Relaxed surfaces of Al2Ga4O9 (C2/m)

Miller indices refer to the conventional cell with roughly a = 36.3 Å, b = 3.0 Å, c = 5.7 Å, beta = 103.9°. A slab's termination, or an adsorbate's site, needn't be the most stable one. Unless it was free, the lattice is the bulk crystal's, which may come from another functional.

A (100) slab with H added as an adsorbate (Al8Ga16HO36, net moment 0.3 μB), relaxed in r2SCAN with the first 46 atoms held:
61
Lattice="-5.9889 0 0 -2.9945 -5.7401 0 0 0 29.7703" pbc="T T F"
O -5.989 -2.679 5.78
O -2.994 -2.679 5.78
O -5.989 -0.176 5.755
O -2.994 -0.176 5.755
Ga -4.492 -1.424 6.031
Ga -1.497 -1.424 6.031
Ga -5.989 -4.304 6.675
Ga -2.994 -4.304 6.675
O -7.486 -4.319 7.759
O -4.492 -4.319 7.759
O -4.492 -1.394 7.929
O -1.497 -1.394 7.929
Ga -5.989 -1.43 8.97
Ga -2.994 -1.43 8.97
Ga -7.486 -4.236 9.72
Ga -4.492 -4.236 9.72
O -5.989 -3.025 9.837
O -2.994 -3.025 9.837
O -5.989 -5.604 9.949
O -2.994 -5.604 9.949
O -7.486 -4.422 11.733
O -4.492 -4.422 11.733
O -4.492 -1.228 11.829
O -1.497 -1.228 11.829
Al -5.989 -0.048 11.887
Al -2.994 -0.048 11.887
Al -4.492 -2.829 12.592
Al -1.497 -2.829 12.592
O -5.989 -2.871 13.533
O -2.994 -2.871 13.533
O -5.989 -5.669 13.737
O -2.994 -5.669 13.737
Al -7.486 -5.711 14.679
Al -4.492 -5.711 14.679
Al -5.989 -2.752 15.383
Al -2.994 -2.752 15.383
O -4.492 -1.572 15.441
O -1.497 -1.572 15.441
O -7.486 -4.118 15.537
O -4.492 -4.118 15.537
O -5.989 -2.936 17.321
O -2.994 -2.936 17.321
O -5.989 -5.515 17.433
O -2.994 -5.515 17.433
Ga -7.486 -4.304 17.551
Ga -4.492 -4.304 17.551
Ga -5.989 -1.378 18.311
Ga -2.994 -1.364 18.312
O -4.489 -1.405 19.392
O -1.499 -1.404 19.392
O -7.461 -4.196 19.502
O -4.517 -4.195 19.503
Ga -2.995 -4.295 20.492
Ga -5.989 -4.209 20.652
Ga -4.549 -1.283 21.302
Ga -1.44 -1.283 21.302
O -2.995 -0.147 21.529
O -5.989 -2.584 21.588
O -5.989 -0.03 21.579
O -2.996 -2.749 21.671
H -2.996 -3.048 22.598
